Relaxed structures: amorphous SiO2/HfO2 with an oxide layer of 50% Ti and 50% W

Each slab has the added oxide between SiO2 below and HfO2 above. Learned potentials melted, quenched and relaxed it. DFT then relaxed only its middle, for up to 12 steps.

A slab (Hf24O116Si24Ti4W4), relaxed in r2SCAN:
172
Lattice="10.5 0 0 0 10.5 0 0 0 30" pbc="T T F"
O 2.17 0.05 5.396
O 4.675 0.869 5.421
O 9.89 1.242 5.355
O 7.197 1.579 5.598
O 4.207 8.718 5.757
O 5.341 3.475 5.876
Si 0.76 0.581 6.048
Si 3.661 10.243 6.026
Si 5.706 1.906 6.141
O 4.379 6.017 6.135
O 2.787 3.875 6.237
Si 8.631 1.666 6.348
Si 4.265 4.461 6.59
Si 4.683 7.5 6.748
O 0.191 9.733 6.755
O 8.65 3.185 6.937
O 0.354 4.46 6.906
O 1.183 1.843 6.973
O 6.298 7.531 7.009
Si 1.56 3.396 7.185
O 8.454 5.859 7.312
Si 9.352 4.511 7.541
O 8.646 0.603 7.591
O 3.704 10.429 7.651
O 5.608 1.663 7.758
Si 7.62 7.162 7.896
O 8.622 8.437 7.893
Si 9.533 9.768 7.897
O 3.813 7.754 8.104
O 4.452 4.374 8.214
Si 4.726 0.668 8.681
O 2.054 3.38 8.73
O 9.582 4.357 9.137
O 10.33 9.882 9.273
Si 3.279 4.251 9.354
O 2.684 5.737 9.398
O 7.101 6.866 9.406
Si 3.332 7.19 9.506
O 5.78 10.244 9.475
O 3.753 1.333 9.793
O 2.097 8.016 10.116
O 4.618 7.193 10.456
Si 9.923 4.685 10.688
Si 6.196 7.233 10.702
O 3.779 3.901 10.849
O 0.367 6 10.766
Si 0.17 10.01 10.828
O 1.647 0.169 11.004
Si 5.852 10.079 11.099
Si 3.162 0.688 11.18
Si 1.129 7.337 11.244
O 6.599 8.677 11.306
O 9.432 0.331 11.449
O 0.007 3.324 11.379
O 8.67 5.039 11.648
O 0.107 8.553 11.556
O 4.299 10.084 11.607
O 6.785 0.707 11.799
O 6.444 6.206 11.892
O 3.22 1.822 12.319
Si 3.675 3.372 12.392
Si 8.251 0.652 12.507
O 2.063 7 12.521
Si 7.798 5.886 12.694
Si 10.181 2.754 12.882
O 8.656 2.15 13.042
O 5.073 3.484 13.197
O 2.552 4.16 13.241
O 8.577 7.265 13.181
O 0.657 1.525 13.274
O 8.216 9.976 13.642
O 1.994 9.282 13.729
O 0.026 3.963 13.918
O 7.285 5.072 13.98
W 2.432 7.596 14.3
Si 1.497 4.422 14.448
O 4.157 7.424 14.482
Hf 0.971 0.255 14.685
Ti 5.914 4.11 14.702
W 8.435 8.369 14.726
O 1.498 6.007 14.786
O 6.704 7.95 14.851
O 10.019 9.527 15.335
O 5.344 10.386 15.429
O 9.235 7.007 15.624
O 4.687 5.175 15.705
O 6.957 3.221 15.844
O 1.982 3.72 15.841
O 2.566 0.422 15.862
O 4.499 2.539 15.967
Ti 5.634 6.929 16.038
O 2.026 8.096 16.035
O 0.105 1.466 16.124
W 4.245 0.803 16.361
O 6.981 5.939 16.542
O 10.073 4.078 16.604
O 7.978 9.068 16.692
Hf 8.903 5.626 17.143
Hf 3.583 4.221 17.201
Hf 9.418 10.492 17.164
O 7.896 1.304 17.251
W 0.576 2.82 17.542
O 5.609 7.945 17.507
Ti 6.989 2.781 17.591
Hf 1.635 7.644 17.936
O 4.465 0.474 18.115
O 2.327 2.824 18.069
O 3.04 5.875 18.169
O 10.454 6.389 18.155
O 5.188 3.529 18.324
O 8.091 4.051 18.298
Ti 7.151 8.572 18.346
O 0.336 9.183 18.272
O 0.005 1.213 18.452
O 8.143 7.123 18.854
O 3.167 8.469 18.851
O 10.471 3.517 19.064
O 8.535 10.028 19.102
O 7.08 2.034 19.729
O 6.193 9.527 19.695
Hf 3.917 10.155 19.989
Hf 0.186 10.384 20.03
O 2.057 0.218 20.09
Hf 9.878 6.861 20.1
O 1.402 7.005 20.094
Hf 8.665 3.429 20.298
Hf 3.344 6.813 20.31
Hf 5.371 3.402 20.354
Hf 7.446 0.278 20.575
O 6.967 4.414 20.611
O 4.273 5.058 20.795
O 4.773 1.415 20.85
O 9.416 1.411 20.871
O 9.654 5.088 20.904
O 9.856 8.686 20.915
O 4.311 8.43 20.987
O 3.096 3.281 22.535
O 8.347 3.274 22.531
O 3.089 6.79 22.539
O 8.341 6.784 22.532
O 3.087 10.288 22.536
O 8.337 10.285 22.529
O 0.374 3.282 22.723
O 5.624 3.283 22.723
O 0.367 6.784 22.73
O 5.616 6.785 22.733
O 0.365 10.285 22.73
O 5.615 10.284 22.731
Hf 4.503 1.535 23.018
Hf 9.753 1.534 23.015
Hf 4.507 5.032 23.019
Hf 9.758 5.03 23.014
Hf 4.5 8.536 23.024
Hf 9.752 8.535 23.016
Hf 1.84 3.282 24.117
Hf 7.091 3.279 24.114
Hf 1.838 6.784 24.121
Hf 7.091 6.782 24.116
Hf 1.836 10.285 24.12
Hf 7.088 10.283 24.116
O 0.689 1.538 24.545
O 3.131 1.535 24.492
O 5.941 1.536 24.544
O 8.381 1.529 24.489
O 0.694 5.032 24.543
O 3.135 5.033 24.488
O 5.946 5.03 24.544
O 8.385 5.029 24.482
O 0.689 8.535 24.543
O 3.129 8.54 24.496
O 5.941 8.534 24.546
O 8.381 8.534 24.486

A slab (Hf24O116Si24Ti4W4), relaxed in r2SCAN:
172
Lattice="10.5 0 0 0 10.5 0 0 0 30" pbc="T T F"
O 2.688 8.373 5.307
O 5.634 8.903 5.347
O 8.114 7.74 5.404
O 8.917 5.226 5.639
O 0.233 7.231 5.628
O 9.83 2.774 5.852
O 2.514 5.866 5.977
Si 4.132 8.754 6.009
O 1.936 1.716 6.127
O 7.098 3.295 6.056
Si 9.237 6.753 6.067
Si 1.753 7.309 6.154
Si 7.04 8.724 6.151
O 4.581 2.198 6.317
O 4.945 4.82 6.298
Si 8.638 3.799 6.353
O 7.721 10.191 6.37
O 3.812 10.216 6.617
O 10.269 0.332 6.723
Si 0.407 1.832 6.679
Si 5.612 3.394 6.721
Si 3.354 1.25 6.828
Si 3.883 5.871 6.872
O 4.424 7.41 6.897
Si 8.854 0.055 7.483
O 9.16 6.843 7.69
O 6.888 8.104 7.673
O 1.863 7.658 7.774
O 8.757 3.938 7.979
O 0.353 2.418 8.217
O 8.46 1.379 8.333
O 5.71 3.415 8.325
O 3.043 1.366 8.397
O 3.432 5.638 8.427
Si 8.254 7.881 8.544
O 9.001 9.326 8.527
Si 9.342 2.672 8.811
Si 2.546 6.866 9.052
O 3.539 8.096 9.571
Si 5.59 3.93 9.89
O 7.738 7.106 9.888
Si 3.399 1.58 9.953
O 5.259 5.576 9.988
O 4.488 2.73 10.263
O 7.214 4.385 10.307
O 9.404 2.743 10.393
O 1.834 6.378 10.423
O 3.804 0.117 10.549
Si 6.756 5.963 10.563
O 2.021 1.955 10.737
Si 3.689 9.052 10.861
O 9.682 5.065 11.646
O 5.016 8.673 11.718
Si 9.479 3.447 11.835
O 2.384 8.577 11.794
Si 2.3 6.93 11.915
O 5.568 3.876 12.098
O 6.498 6.537 12.095
O 9.634 7.799 12.142
O 0.637 0.234 12.247
Si 1.433 1.707 12.203
O 3.777 6.498 12.447
O 0.339 2.839 12.535
O 8.398 10.296 12.48
Si 5.181 7.343 12.638
Si 10.011 6.251 12.692
O 8.24 3.058 12.789
W 9.862 9.525 12.793
O 1.107 6.441 12.882
Ti 6.431 3.059 13.247
O 2.648 1.574 13.261
O 5.374 1.532 13.606
O 9.176 5.899 14.013
O 5.386 7.801 14.191
Si 3.923 1.625 14.252
O 9.993 9.371 14.562
O 6.488 4.225 14.828
O 2.532 5.641 14.793
O 3.915 3.012 15.139
O 7.228 9.591 15.081
O 1.234 3.051 15.194
Ti 7.957 5.338 15.291
O 3.718 0.392 15.36
Si 6.353 8.238 15.428
O 7.384 7.001 15.663
W 2.491 4.3 15.815
Ti 8.751 9.909 16.014
O 9.043 4.244 16.204
O 9.274 1.141 16.278
Ti 5.54 3.738 16.532
Hf 10.284 2.83 16.561
O 6.249 2.159 16.91
O 5.686 8.542 16.881
O 3.9 4.611 16.971
W 3.184 0.068 17.092
O 1.201 4.679 17.134
O 2.349 9.022 17.079
O 1.928 1.359 17.214
O 6.686 4.966 17.285
O 8.524 8.848 17.389
O 4.657 0.399 18.163
O 10.332 2.811 18.587
Hf 6.804 8.384 18.561
O 5.298 3.591 18.808
O 0.197 6.911 18.803
Hf 6.529 1.712 18.886
O 5.519 6.613 18.863
O 7.913 6.571 18.86
O 2.699 6.879 18.929
O 0.06 10.304 18.888
O 7.742 3.421 19.01
O 7.385 10.399 18.982
O 2.399 3.314 19.121
Hf 1.473 5.236 19.084
O 2.541 10.333 19.128
W 6.622 5.093 19.241
Hf 1.324 8.575 19.223
Hf 1.289 1.51 19.356
O 5.212 8.748 20.03
Hf 9.331 6.835 20.337
Hf 4.102 6.914 20.341
Hf 9.101 10.284 20.323
O 5.196 1.59 20.427
Hf 9.262 3.224 20.368
Hf 3.952 3.353 20.38
O 10.435 4.956 20.396
Hf 4.101 10.366 20.398
O 5.341 5.067 20.678
O 7.952 8.497 20.683
O 10.455 8.567 20.699
O 7.918 1.588 20.772
O 10.424 1.56 20.799
O 7.885 5.091 20.795
O 2.776 5.153 20.806
O 2.739 8.557 20.85
O 2.715 1.585 20.895
O 3.842 3.333 22.48
O 9.094 3.325 22.483
O 3.849 6.825 22.481
O 9.097 6.827 22.48
O 3.847 10.323 22.483
O 9.097 10.325 22.482
O 1.318 3.326 22.678
O 6.568 3.326 22.677
O 1.324 6.828 22.672
O 6.573 6.827 22.68
O 1.321 10.326 22.678
O 6.571 10.325 22.674
Hf 2.434 1.577 22.967
Hf 7.685 1.576 22.966
Hf 2.436 5.077 22.965
Hf 7.684 5.076 22.966
Hf 2.44 8.577 22.966
Hf 7.689 8.576 22.967
Hf 5.097 3.326 24.064
Hf 10.348 3.325 24.066
Hf 5.102 6.826 24.066
Hf 10.354 6.826 24.062
Hf 5.105 10.324 24.064
Hf 10.352 10.324 24.066
O 3.808 1.582 24.435
O 9.057 1.577 24.439
O 3.805 5.079 24.441
O 9.057 5.079 24.437
O 3.813 8.575 24.44
O 9.063 8.578 24.44
O 0.997 1.575 24.494
O 6.248 1.575 24.489
O 0.998 5.077 24.488
O 6.247 5.075 24.491
O 1.004 8.575 24.489
O 6.254 8.578 24.492

A slab (Hf24O116Si24Ti4W4), relaxed in r2SCAN:
172
Lattice="10.5 0 0 0 10.5 0 0 0 30" pbc="T T F"
O 8.064 9.692 5.294
O 6.904 7.275 5.535
O 8.141 2.042 5.735
O 1.685 6.778 5.805
O 9.667 7.594 5.81
O 1.143 9.414 5.799
O 4.306 6.373 5.932
Si 8.178 8.204 5.999
O 1.596 1.596 6.113
O 2.412 4.269 6.173
Si 8.206 0.493 6.289
Si 0.683 7.931 6.333
O 10.346 3.455 6.488
Si 2.838 5.842 6.459
Si 5.647 7.048 6.588
Si 0.858 0.258 6.681
Si 1.409 3.101 6.746
O 9.749 0.4 6.803
Si 8.802 3.103 6.812
O 8.108 4.556 6.987
O 5.395 8.51 7.317
O 6.993 0.261 7.384
O 7.948 8.412 7.62
O 6.148 6.028 7.736
O 0.767 7.976 7.963
O 2.857 6.079 8.053
Si 6.639 9.309 8.052
O 8.52 2.298 8.208
O 1.36 10.481 8.204
O 1.627 2.932 8.333
Si 7.375 5.182 8.304
Si 0.899 9.18 9.054
O 6.852 3.969 9.238
O 8.544 5.806 9.303
O 3.771 4.287 9.488
Si 7.867 2.775 9.593
Si 2.687 3.054 9.571
Si 3.34 5.874 9.574
O 6.226 9.593 9.586
O 9.968 9.473 9.809
O 3.571 1.768 9.992
O 4.122 7.271 9.966
O 7.109 1.526 10.131
O 1.785 8.451 10.217
O 8.947 3.457 10.583
O 1.593 3.317 10.731
Si 8.986 5.082 10.729
Si 6.621 0.164 10.763
O 2.357 5.828 10.874
Si 3.258 8.344 10.909
O 3.477 9.932 10.979
O 10.464 5.374 11.289
Si 9.368 9.466 11.32
Si 3.861 0.932 11.361
Si 1.394 4.707 11.527
O 7.851 10.004 11.521
O 5.424 0.676 11.739
O 8.006 5.637 11.874
O 9.289 8.013 12.015
O 10.24 0.06 12.132
O 6.561 3.608 12.434
O 6.346 7.681 12.409
O 3.633 7.865 12.438
O 3.084 1.707 12.584
Ti 7.994 7.075 12.926
O 1.826 4.191 13.016
Si 4.955 7.242 13.143
O 4.781 5.613 13.226
Si 2.027 2.628 13.434
Si 10.035 0.72 13.587
O 0.612 1.911 13.602
W 6.037 4.322 13.868
O 8.61 1.377 14.027
O 9.51 4.717 14.13
O 7.026 5.871 14.423
O 4.912 3.054 14.486
O 8.755 7.682 14.654
O 5.228 7.827 14.658
O 10.209 10.016 14.656
O 4.106 10.492 14.86
O 2.562 2.678 15.002
O 7.353 3.39 15.132
O 7.3 9.827 15.146
Ti 4.309 1.642 15.534
Ti 5.522 9.502 15.494
Ti 7.799 1.274 15.676
W 9 4.204 15.682
W 9.2 8.947 15.87
O 0.432 4.119 16.214
O 5.951 1.144 16.26
Hf 6.592 6.745 16.418
O 5.369 5.277 16.63
O 8.954 2.501 16.667
O 8.358 5.534 16.655
O 0.153 8.439 16.74
O 0.893 1.452 16.755
W 1.772 3.038 16.78
O 8.843 0.179 16.886
O 5.378 8.483 16.987
O 3.525 1.787 17.184
O 8.193 8.139 17.249
O 2.997 4.18 17.534
Hf 9.909 1.472 18.34
O 0.965 2.943 18.578
Hf 4.704 4.999 18.558
O 6.274 6.578 18.564
O 5.692 3.073 18.71
O 3.687 6.74 18.734
O 1.011 6.807 18.652
O 3.342 10.065 18.689
Hf 4.641 1.253 18.846
Hf 10.05 8.098 18.752
O 0.26 10.132 18.828
O 5.922 10.192 18.811
Hf 4.593 8.496 19.009
O 8.986 3.473 19.096
O 9.08 6.238 19.189
O 8.269 1.201 19.651
Si 9.47 4.814 19.861
O 8.359 8.508 20.036
O 3.179 1.569 20.181
Hf 7.105 3.119 20.203
O 3.085 4.739 20.166
Hf 2.165 6.668 20.171
Hf 1.815 10.131 20.162
Hf 1.942 3.113 20.311
Hf 7.293 6.665 20.265
Hf 7.232 10.138 20.282
O 5.843 4.908 20.521
O 3.11 8.445 20.512
O 0.421 4.798 20.612
O 0.6 1.412 20.687
O 5.892 1.427 20.715
O 5.856 8.314 20.669
O 0.574 8.37 20.654
O 8.266 4.839 20.96
O 1.688 3.134 22.33
O 6.943 3.13 22.338
O 1.692 6.629 22.329
O 6.943 6.624 22.334
O 1.688 10.127 22.329
O 6.937 10.133 22.336
O 4.413 3.13 22.523
O 9.664 3.134 22.534
O 4.416 6.63 22.531
O 9.665 6.633 22.526
O 4.412 10.132 22.531
O 9.658 10.13 22.521
Hf 0.274 1.38 22.809
Hf 5.528 1.382 22.821
Hf 0.279 4.884 22.815
Hf 5.53 4.879 22.817
Hf 0.278 8.383 22.811
Hf 5.526 8.381 22.817
Hf 2.94 3.129 23.913
Hf 8.192 3.131 23.924
Hf 2.94 6.629 23.917
Hf 8.193 6.63 23.919
Hf 2.937 10.129 23.916
Hf 8.191 10.129 23.918
O 1.641 1.38 24.282
O 4.082 1.384 24.342
O 6.894 1.384 24.297
O 9.336 1.375 24.337
O 1.642 4.885 24.292
O 4.085 4.875 24.337
O 6.895 4.88 24.296
O 9.338 4.885 24.342
O 1.645 8.382 24.286
O 4.086 8.379 24.342
O 6.897 8.379 24.288
O 9.339 8.382 24.339

A slab (Hf24O116Si24Ti4W4), relaxed in r2SCAN:
172
Lattice="10.5 0 0 0 10.5 0 0 0 30" pbc="T T F"
O 3.106 8.949 5.263
O 0.48 10.253 5.292
O 5.95 8.423 5.414
O 4.925 0.256 5.744
Si 4.584 9.181 5.941
O 8.492 9.428 5.851
O 8.967 1.576 5.992
Si 1.683 9.349 5.986
O 7.892 6.78 6.089
Si 9.61 0.079 6.17
Si 7.364 8.308 6.258
O 0.907 7.991 6.379
O 6.48 2.259 6.507
O 8.209 4.13 6.682
O 10.202 5.732 6.802
Si 5.309 1.259 6.948
Si 8.014 2.541 6.914
Si 8.597 5.654 7.033
O 3.987 2.076 7.316
O 2.145 10.183 7.298
Si 0.682 6.831 7.458
O 4.511 8.769 7.535
O 10.131 0.107 7.728
O 2.105 6.207 7.829
O 7.072 8.589 7.842
O 5.833 0.377 8.21
Si 1.116 0.447 8.291
O 1.533 2.036 8.276
O 8.243 2.182 8.486
Si 3.064 2.583 8.514
Si 5.747 9.278 8.48
O 3.358 4.165 8.582
O 8.265 6.064 8.583
O 0.012 7.313 8.862
Si 2.675 5.5 9.149
Si 9.004 6.945 9.827
O 1.266 10.416 9.825
Si 8.231 1.559 9.898
O 3.631 2.009 9.92
O 3.755 6.449 9.878
O 5.561 8.931 10.011
O 7.954 0.042 10.068
O 1.602 5.005 10.258
O 7.344 7.009 10.484
O 9.335 8.457 10.617
O 9.514 5.838 10.957
O 2.983 8.69 11.004
Si 6.302 7.983 11.137
O 8.59 2.384 11.183
Si 2.005 9.96 11.201
Si 3.608 7.222 11.292
Si 8.463 9.548 11.352
Si 3.512 2.101 11.53
Si 1.927 4.842 11.841
O 2.678 0.756 11.91
O 2.8 3.483 12.027
O 5.068 7.336 11.962
O 7.12 9.038 12.08
O 4.985 2.044 12.185
O 2.67 6.274 12.256
O 0.974 9.408 12.324
O 9.136 0.121 12.355
Si 9.777 5.721 12.525
Si 8.726 1.643 12.71
O 0.58 4.742 12.704
O 10.273 7.181 13.1
O 7.289 1.777 13.4
O 9.979 2.324 13.437
O 8.569 5.2 13.485
Si 5.669 1.87 13.661
W 1.042 8.342 13.842
O 5.073 0.513 14.315
O 2.797 8.88 14.274
O 5.398 3.201 14.541
O 0.067 9.22 14.896
Si 10.244 2.452 15.048
O 1.411 6.706 15.023
O 5.599 8.419 14.991
Ti 4.183 9.692 15.236
Ti 8.224 5.024 15.299
O 6.55 5.957 15.343
O 9.272 1.242 15.581
O 1.236 2.254 15.625
O 9.628 3.849 15.556
O 9.127 6.467 16.038
Ti 5.371 4.166 16.114
O 3.319 0.325 16.364
W 5.553 7.222 16.375
O 4.365 5.863 16.503
W 0.386 6.54 16.506
O 7.165 3.938 16.685
Ti 1.939 1.234 17.037
O 4.258 8.502 17.049
O 8.243 9.435 17.057
O 0.459 0.268 17.249
O 4.291 3.297 17.152
W 9.034 0.505 17.269
O 0.646 8.059 17.321
O 0.75 5.135 17.474
O 7.539 1.435 17.589
O 6.583 7.381 17.835
O 9.607 2.106 18.619
O 2.178 2.206 18.637
Hf 7.525 3.187 18.751
O 5.724 2.126 19.049
O 5.893 4.626 19.011
O 2.334 10.071 18.992
O 9.186 4.57 19.098
O 2.326 7.539 19.116
O 9.38 7.508 19.077
O 5.846 9.742 19.096
O 9.35 10.082 19.108
Hf 4.14 3.429 19.231
Hf 0.557 3.624 19.248
O 2.41 4.633 19.241
Hf 7.682 8.729 19.17
Hf 3.959 8.822 19.151
Hf 0.612 8.608 19.418
O 4.392 7.209 20.315
Hf 5.849 0.768 20.504
Hf 2.294 0.888 20.547
O 7.685 2.017 20.503
Hf 9.253 6.041 20.537
O 7.401 7.247 20.506
Hf 9.382 0.974 20.601
Hf 5.919 5.868 20.601
Hf 2.433 6.118 20.556
O 3.948 2.001 20.694
O 0.61 2.102 20.714
O 0.602 7.204 20.855
O 0.529 4.742 20.953
O 4.154 4.727 21.029
O 0.603 9.997 21.003
O 4.047 9.968 20.957
O 7.625 9.986 20.966
O 7.613 4.765 21.096
O 2.344 0.636 22.665
O 5.845 0.635 22.669
O 9.345 0.636 22.668
O 2.346 5.888 22.674
O 5.845 5.883 22.671
O 9.348 5.888 22.671
O 2.348 3.36 22.863
O 5.847 3.357 22.865
O 9.348 3.36 22.868
O 2.348 8.608 22.866
O 5.848 8.607 22.863
O 9.346 8.608 22.865
Hf 0.596 9.723 23.149
Hf 4.099 9.721 23.148
Hf 0.597 4.475 23.156
Hf 4.098 4.474 23.154
Hf 7.598 4.472 23.153
Hf 7.598 9.723 23.152
Hf 2.347 1.885 24.251
Hf 5.846 1.885 24.255
Hf 9.347 1.885 24.254
Hf 2.346 7.137 24.259
Hf 5.847 7.136 24.255
Hf 9.346 7.136 24.256
O 0.597 0.59 24.621
O 4.097 0.589 24.619
O 7.598 0.589 24.626
O 0.596 5.841 24.63
O 4.098 5.84 24.627
O 7.597 5.84 24.624
O 0.6 3.03 24.678
O 4.097 3.031 24.679
O 7.596 3.03 24.68
O 0.596 8.284 24.678
O 4.098 8.282 24.679
O 7.595 8.281 24.679

A slab (Hf24O116Si24Ti4W4), relaxed in r2SCAN:
172
Lattice="10.5 0 0 0 10.5 0 0 0 30" pbc="T T F"
O 5.563 3.87 5.258
O 8.309 4.967 5.272
O 2.836 3.386 5.492
O 0.028 6.51 5.532
O 0.514 9.245 5.647
O 0.252 3.848 5.755
O 1.137 1.319 5.95
Si 7.028 4.199 5.96
Si 9.777 5.136 5.994
Si 4.324 3.213 6.134
O 6.629 0.207 6.152
O 9.182 0.542 6.171
O 7.637 2.713 6.168
Si 1.472 2.885 6.229
O 4.456 1.588 6.263
O 4.326 9.26 6.311
Si 0.607 7.782 6.362
Si 0.201 0.11 6.483
Si 5.103 0.162 6.704
Si 7.81 1.194 6.668
O 2.194 7.564 6.68
O 6.644 5.121 7.255
Si 3.623 8.075 7.251
O 4.559 6.758 7.464
O 4.365 4.037 7.557
O 9.522 5.233 7.581
O 10.154 7.907 7.685
O 1.792 2.909 7.82
Si 5.218 5.362 8.023
O 0.399 10.289 8.104
O 5.194 0.178 8.312
O 7.838 1.337 8.27
O 3.38 8.829 8.676
Si 10.381 8.952 8.917
Si 9.402 4.78 9.109
O 8.088 3.856 9.315
Si 1.566 3.238 9.364
Si 4.472 9.771 9.42
O 0.077 3.785 9.527
Si 7.901 2.258 9.564
O 5.419 5.446 9.636
O 2.521 4.443 9.891
O 0.832 8.077 9.933
O 9.119 9.335 9.895
O 9.517 6.076 10.067
O 5.506 8.754 10.117
O 1.72 2.006 10.408
O 6.517 2.119 10.377
O 3.891 0.281 10.521
O 9.115 1.657 10.459
Si 0.109 6.961 10.903
Si 5.35 5.523 11.274
Si 2.419 4.955 11.44
Si 8.88 9.132 11.512
O 1.206 6.019 11.61
Si 5.856 8.524 11.68
O 3.816 5.641 11.776
Si 6.386 2.59 11.929
O 6.03 4.186 11.938
O 5.959 6.914 11.868
O 7.338 9.111 11.898
Si 1.71 2.142 12.042
O 9.714 7.821 11.954
Si 4.155 0.449 12.111
Si 9.229 1.556 12.062
O 2.224 3.648 12.39
O 9.436 10.431 12.394
O 5.194 1.649 12.501
O 4.801 9.482 12.539
O 0.16 2.115 12.565
O 7.861 2.267 12.607
O 2.689 0.978 12.653
O 1.057 8.752 13.99
Ti 9.977 9.946 14.554
O 8.765 8.908 14.655
O 9.096 1.191 14.943
O 6.302 2.442 15.131
O 1.083 1.448 15.238
O 7.038 6.71 15.184
O 2.833 6.801 15.28
W 1.586 8.126 15.57
O 10.116 3.922 15.699
O 3.654 1.63 15.861
O 0.19 6.913 15.938
W 10.075 2.194 16.075
O 2.978 9.308 16.067
W 5.06 2.653 16.276
O 0.495 9.663 16.32
O 4.639 4.412 16.376
Hf 2.149 0.488 16.706
W 7.156 6.689 16.873
Hf 3.393 5.923 17.019
O 8.274 5.268 17.216
Hf 10.425 5.421 17.191
O 1.815 4.793 17.283
O 5.335 7.079 17.345
O 8.776 2.161 17.419
O 8.244 8.022 17.384
O 0.817 1.936 17.59
O 1.962 7.471 17.688
O 5.561 2.047 17.901
O 2.642 0.665 18.76
O 3.782 6.037 19.028
O 10.224 6.565 18.971
O 10.331 4.001 19.07
O 6.972 6.582 19.221
Hf 8.56 2.803 19.279
O 6.759 3.907 19.285
O 10.48 9.014 19.29
O 6.743 9.053 19.291
Ti 1.52 7.827 19.392
O 3.314 8.74 19.414
Hf 1.532 2.398 19.474
O 3.494 3.286 19.454
Hf 5.116 7.632 19.503
Hf 8.606 7.935 19.461
Ti 5.339 2.594 19.722
O 10.036 1.553 19.979
O 7.167 1.576 20.095
O 4.791 0.952 20.507
Ti 3.22 10.293 20.517
O 1.689 6.365 20.605
Hf 3.404 4.993 20.693
Hf 10.375 5.274 20.691
Hf 6.937 5.278 20.784
Hf 0.035 10.344 20.815
Hf 6.607 10.316 20.777
O 1.793 1.038 20.991
O 5.142 6.322 21.049
O 8.702 6.522 21.008
O 1.556 3.861 21.129
O 8.603 9.39 21.1
O 5.187 3.788 21.236
O 8.663 3.926 21.153
O 5.024 9.049 21.209
O 1.656 9.067 21.181
O 3.372 5.009 22.867
O 6.871 5.008 22.867
O 10.374 5.013 22.874
O 3.363 10.259 22.854
O 6.868 10.256 22.853
O 10.366 10.26 22.855
O 3.367 2.482 23.059
O 6.87 2.481 23.056
O 10.37 2.485 23.062
O 3.372 7.729 23.051
O 6.87 7.727 23.052
O 10.371 7.732 23.06
Hf 5.12 3.597 23.348
Hf 1.622 8.847 23.336
Hf 5.121 8.845 23.334
Hf 8.619 8.845 23.338
Hf 1.62 3.6 23.355
Hf 8.62 3.599 23.353
Hf 3.366 1.007 24.442
Hf 6.868 1.007 24.441
Hf 10.367 1.007 24.443
Hf 3.373 6.263 24.449
Hf 6.871 6.261 24.45
Hf 10.373 6.264 24.456
O 1.628 4.966 24.831
O 5.123 4.966 24.822
O 8.621 4.966 24.828
O 1.615 10.212 24.811
O 5.118 10.214 24.805
O 8.617 10.213 24.81
O 1.617 2.154 24.877
O 5.118 2.155 24.871
O 8.617 2.154 24.875
O 1.625 7.41 24.87
O 5.121 7.411 24.87
O 8.619 7.409 24.871
